Relaxed crystal structures

Al3BN4 (Cm), relaxed in r2SCAN:
{"group": "Cm", "cell": {"a": 10.831, "b": 2.993, "c": 5.168, "beta": 117.64}, "sites": [["Al", "2a", 0, 0, 0], ["Al", "2a", 0.2392, 0, 0.5791], ["Al", "2a", 0.4839, 0, 0.4781], ["B", "2a", 0.7332, 0, 0.0492], ["N", "2a", 0.0495, 0, 0.3858], ["N", "2a", 0.287, 0, 0.2632], ["N", "2a", 0.5667, 0, 0.8905], ["N", "2a", 0.7999, 0, 0.8279]]}

InAl3N4 (Cm), relaxed in r2SCAN:
{"group": "Cm", "cell": {"a": 11.769, "b": 3.201, "c": 5.571, "beta": 117.83}, "sites": [["In", "2a", 0, 0, 0], ["Al", "2a", 0.2442, 0, 0.5814], ["Al", "2a", 0.4967, 0, 0.5036], ["Al", "2a", 0.7546, 0, 0.0934], ["N", "2a", 0.2037, 0, 0.205], ["N", "2a", 0.423, 0, 0.7339], ["N", "2a", 0.6859, 0, 0.6944], ["N", "2a", 0.9374, 0, 0.2984]]}

GaAl3N4 (Pmn21), relaxed in r2SCAN:
{"group": "Pmn2_1", "cell": {"a": 6.246, "b": 5.409, "c": 5.039}, "sites": [["Al", "2a", 0, 0.1687, 0], ["Al", "4b", 0.2501, 0.334, 0.5001], ["Ga", "2a", 0, 0.834, 0.4998], ["N", "2a", 0, 0.1759, 0.6239], ["N", "2a", 0, 0.8351, 0.1091], ["N", "4b", 0.256, 0.6629, 0.6241]]}

In3GaN4 (Cm), relaxed in r2SCAN:
{"group": "Cm", "cell": {"a": 12.687, "b": 3.451, "c": 5.994, "beta": 117.95}, "sites": [["In", "2a", 0, 0, 0], ["In", "2a", 0.2441, 0, 0.9067], ["In", "2a", 0.4889, 0, 0.4892], ["Ga", "2a", 0.7458, 0, 0.4176], ["N", "2a", 0.1946, 0, 0.2132], ["N", "2a", 0.4338, 0, 0.0973], ["N", "2a", 0.6827, 0, 0.6626], ["N", "2a", 0.9217, 0, 0.5934]]}

YAl3N4 (Cm), relaxed in r2SCAN:
{"group": "Cm", "cell": {"a": 11.84, "b": 3.269, "c": 5.732, "beta": 118.34}, "sites": [["Y", "2a", 0, 0, 0], ["Al", "2a", 0.2359, 0, 0.885], ["Al", "2a", 0.4979, 0, 0.4854], ["Al", "2a", 0.7508, 0, 0.4139], ["N", "2a", 0.053, 0, 0.6806], ["N", "2a", 0.3037, 0, 0.2895], ["N", "2a", 0.5733, 0, 0.2671], ["N", "2a", 0.7878, 0, 0.7839]]}
